Relaxed structures: F-43m AlP(110) on Cmcm AgCuS(010)

3 cells of AlP(110) on 2 of AgCuS(010), with [1-10] along [100]; the film is strained by +1.8% and −1.0% in the plane and +0.2% along its normal. The learned potential PET-MAD placed the film on the substrate, for up to three pairs of terminations. DFT then relaxed up to 6 Å on each side of the interface, with the rest of the substrate held and the rest of the film rigid, and the same atoms of each slab alone.

The interface (28 Ag, 30 Al, 28 Cu, 30 P and 28 S atoms), relaxed in r2SCAN+rVV10:
144
Lattice="3.9339 0 0 0 16.2248 0 0 0 56" pbc="T T F"
S 0.013 6.081 7.212
S 0.013 14.194 7.212
Cu 1.98 6.078 8.269
Cu 1.98 14.19 8.269
Ag 0.013 4.114 8.632
Ag 0.008 8.044 8.637
Ag 0.013 12.227 8.632
Ag 0.008 16.156 8.637
Cu 1.973 2.011 9.163
Cu 1.973 10.123 9.163
S 0.005 2.028 9.918
S 0.005 10.14 9.918
S 1.974 6.084 10.613
S 1.974 14.197 10.613
Cu 0.008 6.078 11.693
Cu 0.008 14.19 11.693
Ag 1.974 4.082 12.015
Ag 1.966 8.078 12.03
Ag 1.974 12.194 12.015
Ag 1.966 16.191 12.03
Cu 3.933 2.024 12.241
Cu 3.933 10.136 12.241
S 1.967 2.028 13.334
S 1.967 10.14 13.334
S 0 6.084 13.971
S 0 14.197 13.971
Cu 1.967 6.084 15.056
Cu 1.967 14.197 15.056
Ag 0 0 15.332
Ag 0 4.056 15.332
Ag 0 8.112 15.332
Ag 0 12.169 15.332
Cu 1.967 2.028 15.608
Cu 1.967 10.14 15.608
S 0 2.028 16.693
S 0 10.14 16.693
S 1.967 6.084 17.33
S 1.967 14.197 17.33
Cu 0 6.084 18.415
Cu 0 14.197 18.415
Ag 1.967 0 18.691
Ag 1.967 4.056 18.691
Ag 1.967 8.112 18.691
Ag 1.967 12.169 18.691
Cu 0 2.028 18.967
Cu 0 10.14 18.967
S 1.967 2.028 20.052
S 1.967 10.14 20.052
S 0 6.084 20.689
S 0 14.197 20.689
Cu 1.967 6.084 21.774
Cu 1.967 14.197 21.774
Ag 0 0 22.05
Ag 0 4.056 22.05
Ag 0 8.112 22.05
Ag 0 12.169 22.05
Cu 1.967 2.028 22.326
Cu 1.967 10.14 22.326
S 0 2.028 23.412
S 0 10.14 23.412
S 1.967 6.084 24.048
S 1.967 14.197 24.048
Ag 1.758 3.714 24.72
Ag 1.975 12.046 25.104
Cu 3.854 5.828 25.157
Cu 0.006 14.063 25.225
Ag 1.937 16.11 25.518
Cu 3.921 10.09 25.679
Cu 3.738 1.994 25.764
Ag 2.088 7.908 25.852
S 1.953 10.228 26.679
S 1.783 1.861 26.891
Ag 2.661 4.361 27.29
S 0.636 6.144 27.258
S 3.847 13.84 27.554
Cu 1.874 14.582 27.938
Ag 3.781 0.018 28.742
Cu 1.927 9.638 28.804
Cu 0.654 5.035 29.157
Ag 1.011 12.315 29.264
Cu 1.78 1.729 29.38
Ag 2.511 6.803 29.357
S 3.894 8.835 29.461
S 3.749 2.944 29.583
P 1.73 0.19 31.096
P 1.649 5.515 31.328
P 1.683 11.213 31.313
Al 3.659 9.879 31.397
Al 3.603 4.209 31.46
Al 3.696 15.238 31.594
Al 1.689 1.505 33.209
Al 1.637 6.997 33.168
P 3.605 8.348 33.221
P 3.653 2.801 33.322
Al 1.689 12.409 33.279
P 3.66 13.736 33.333
P 1.683 0.191 35.185
Al 3.64 4.272 35.2
P 1.67 5.624 35.15
Al 3.638 9.661 35.179
P 1.675 11.017 35.196
Al 3.65 15.111 35.246
Al 1.675 1.557 37.129
P 3.643 2.897 37.13
Al 1.675 6.965 37.129
P 3.643 8.305 37.13
Al 1.675 12.374 37.129
P 3.643 13.713 37.13
P 1.676 0.193 39.064
Al 3.642 4.261 39.063
P 1.676 5.601 39.064
Al 3.642 9.669 39.063
P 1.676 11.009 39.064
Al 3.642 15.078 39.063
Al 1.675 1.557 40.998
P 3.643 2.897 40.999
Al 1.675 6.965 40.998
P 3.643 8.305 40.999
Al 1.675 12.374 40.998
P 3.643 13.713 40.999
P 1.676 0.193 42.934
Al 3.642 4.261 42.933
P 1.676 5.601 42.934
Al 3.642 9.669 42.933
P 1.676 11.009 42.934
Al 3.642 15.078 42.933
Al 1.679 1.576 44.841
Al 1.679 6.984 44.841
Al 1.679 12.393 44.841
P 3.646 2.923 44.882
P 3.646 8.331 44.882
P 3.646 13.74 44.882
P 1.681 0.195 46.782
P 1.681 5.604 46.782
P 1.681 11.012 46.782
Al 3.648 4.266 46.873
Al 3.648 9.674 46.873
Al 3.648 15.082 46.873
Al 1.676 1.965 48.298
Al 1.676 7.373 48.298
Al 1.676 12.781 48.298
P 3.644 3.043 48.894
P 3.644 8.452 48.894
P 3.644 13.86 48.894

The strained slab of F-43m AlP(110) alone (30 Al and 30 P atoms), relaxed in r2SCAN+rVV10:
60
Lattice="3.9339 0 0 0 16.2248 0 0 0 32" pbc="T T F"
P 1.686 0.322 7.136
P 1.687 5.731 7.135
P 1.687 11.138 7.136
Al 3.652 4.653 7.732
Al 3.652 10.06 7.733
Al 3.651 15.469 7.733
Al 1.69 1.546 9.159
P 3.657 2.883 9.249
Al 1.689 6.953 9.158
P 3.656 8.29 9.249
Al 1.689 12.361 9.158
P 3.655 13.699 9.249
P 1.686 0.202 11.15
P 1.686 5.609 11.149
Al 3.653 4.261 11.192
Al 3.652 9.67 11.191
P 1.686 11.018 11.15
Al 3.653 15.078 11.192
Al 1.683 1.541 13.099
P 3.651 2.88 13.1
Al 1.683 6.949 13.099
P 3.651 8.289 13.1
Al 1.683 12.357 13.099
P 3.651 13.697 13.1
P 1.684 0.176 15.035
Al 3.65 4.245 15.034
P 1.684 5.585 15.035
Al 3.65 9.653 15.034
P 1.684 10.993 15.035
Al 3.65 15.062 15.034
Al 1.683 1.541 16.969
P 3.651 2.88 16.97
Al 1.683 6.949 16.969
P 3.651 8.289 16.97
Al 1.683 12.357 16.969
P 3.651 13.697 16.97
P 1.684 0.176 18.905
Al 3.65 4.245 18.904
P 1.684 5.585 18.905
Al 3.65 9.653 18.904
P 1.684 10.993 18.905
Al 3.65 15.062 18.904
Al 1.687 1.56 20.812
Al 1.687 6.968 20.812
Al 1.687 12.377 20.812
P 3.654 2.907 20.852
P 3.654 8.315 20.852
P 3.654 13.723 20.852
P 1.689 0.179 22.753
Al 3.656 4.249 22.844
P 1.689 5.587 22.753
Al 3.656 9.658 22.844
P 1.689 10.996 22.753
Al 3.656 15.066 22.844
Al 1.684 1.949 24.269
Al 1.684 7.357 24.269
Al 1.684 12.765 24.269
P 3.652 3.027 24.865
P 3.652 8.435 24.865
P 3.652 13.844 24.865
